Relaxed surfaces of Ti4GeN3 (P63/mmc)

Miller indices refer to the conventional cell with roughly a = 3.0 Å, c = 22.8 Å. A slab's termination, or an adsorbate's site, needn't be the most stable one. Unless it was free, the lattice is the bulk crystal's, which may come from another functional.

A (0001) slab (2 Ge, 6 N and 8 Ti atoms), relaxed in r2SCAN with the first 8 atoms held:
16
Lattice="3.0079 0 0 -1.504 2.6049 0 0 0 35.2728" pbc="T T F"
Ge 0 1.737 5.922
Ti 0 0 8.186
N 1.504 0.868 9.304
Ti 0 1.737 10.518
N 0 0 11.763
Ti 1.504 0.868 13.008
N 0 1.737 14.205
Ti 0 0 15.347
Ge 1.504 0.868 17.431
Ti 0 0 19.516
N 0 1.737 20.666
Ti 1.504 0.868 21.86
N 0 0 23.096
Ti 0 1.737 24.352
N 1.504 0.868 25.567
Ti 0 0 26.666

A (0001) slab with F added as an adsorbate (1 F, 8 Ge, 24 N and 32 Ti atoms), relaxed in r2SCAN with the first 32 atoms held:
65
Lattice="6.0159 0 0 -3.0079 5.2099 0 0 0 35.2728" pbc="T T F"
Ge 0 1.737 5.922
Ge 3.008 1.737 5.922
Ge -1.504 4.342 5.922
Ge 1.504 4.342 5.922
Ti 0 0 8.186
Ti 3.008 0 8.186
Ti -1.504 2.605 8.186
Ti 1.504 2.605 8.186
N 1.504 0.868 9.304
N 4.512 0.868 9.304
N 0 3.473 9.304
N 3.008 3.473 9.304
Ti 0 1.737 10.518
Ti 3.008 1.737 10.518
Ti -1.504 4.342 10.518
Ti 1.504 4.342 10.518
N 0 0 11.763
N 3.008 0 11.763
N -1.504 2.605 11.763
N 1.504 2.605 11.763
Ti 1.504 0.868 13.008
Ti 4.512 0.868 13.008
Ti 0 3.473 13.008
Ti 3.008 3.473 13.008
N 0 1.737 14.205
N 3.008 1.737 14.205
N -1.504 4.342 14.205
N 1.504 4.342 14.205
Ti 0 0 15.347
Ti 3.008 0 15.347
Ti -1.504 2.605 15.347
Ti 1.504 2.605 15.347
Ge 1.504 0.869 17.439
Ge 4.512 0.869 17.439
Ge 0 3.473 17.439
Ge 3.008 3.473 17.438
Ti 0 0 19.532
Ti 3.008 0 19.53
Ti -1.504 2.605 19.532
Ti 1.504 2.605 19.532
N 0 1.737 20.679
N 3.008 1.738 20.676
N -1.505 4.341 20.676
N 1.505 4.341 20.676
Ti 1.508 0.866 21.872
Ti 4.508 0.866 21.872
Ti 0 3.478 21.872
Ti 3.008 3.473 21.872
N 0 0.002 23.11
N 3.008 0 23.106
N -1.502 2.604 23.11
N 1.502 2.604 23.11
Ti 0 1.737 24.366
Ti 3.008 1.745 24.358
Ti -1.511 4.337 24.358
Ti 1.511 4.337 24.358
N 3.008 3.473 25.54
N 1.5 0.871 25.59
N 4.516 0.871 25.59
N 0 3.469 25.59
Ti 3.008 0 26.641
Ti 1.527 2.618 26.693
Ti 4.488 2.618 26.693
Ti 3.008 5.183 26.693
F 0 1.737 27.898

A (0001) slab with F added as an adsorbate (1 F, 8 Ge, 24 N and 32 Ti atoms), relaxed in r2SCAN with the first 32 atoms held:
65
Lattice="6.0159 0 0 -3.0079 5.2099 0 0 0 35.2728" pbc="T T F"
Ge 0 1.737 5.922
Ge 3.008 1.737 5.922
Ge -1.504 4.342 5.922
Ge 1.504 4.342 5.922
Ti 0 0 8.186
Ti 3.008 0 8.186
Ti -1.504 2.605 8.186
Ti 1.504 2.605 8.186
N 1.504 0.868 9.304
N 4.512 0.868 9.304
N 0 3.473 9.304
N 3.008 3.473 9.304
Ti 0 1.737 10.518
Ti 3.008 1.737 10.518
Ti -1.504 4.342 10.518
Ti 1.504 4.342 10.518
N 0 0 11.763
N 3.008 0 11.763
N -1.504 2.605 11.763
N 1.504 2.605 11.763
Ti 1.504 0.868 13.008
Ti 4.512 0.868 13.008
Ti 0 3.473 13.008
Ti 3.008 3.473 13.008
N 0 1.737 14.205
N 3.008 1.737 14.205
N -1.504 4.342 14.205
N 1.504 4.342 14.205
Ti 0 0 15.347
Ti 3.008 0 15.347
Ti -1.504 2.605 15.347
Ti 1.504 2.605 15.347
Ge 1.504 0.868 17.439
Ge 4.512 0.869 17.439
Ge 0 3.473 17.439
Ge 3.008 3.473 17.439
Ti 3.009 0 19.535
Ti 6.015 0 19.535
Ti -1.504 2.605 19.533
Ti 1.504 2.606 19.535
N 0.001 1.736 20.678
N 3.007 1.736 20.678
N -1.504 4.343 20.678
N 1.504 4.342 20.679
Ti 1.504 0.868 21.873
Ti 4.512 0.867 21.865
Ti 0.002 3.474 21.865
Ti 3.006 3.474 21.865
N -1.504 2.605 23.109
N 1.504 2.608 23.115
N 0.003 5.208 23.115
N 3.005 5.208 23.115
Ti -0.015 1.745 24.365
Ti 3.023 1.745 24.365
Ti -1.504 4.325 24.365
Ti 1.504 4.342 24.383
N 1.504 0.868 25.5
N 4.512 0.865 25.587
N 0.003 3.475 25.587
N 3.005 3.475 25.587
Ti 0.026 0.015 26.707
Ti 2.982 0.015 26.707
Ti -1.504 2.605 26.655
Ti 1.504 2.575 26.707
F 1.504 0.868 27.997
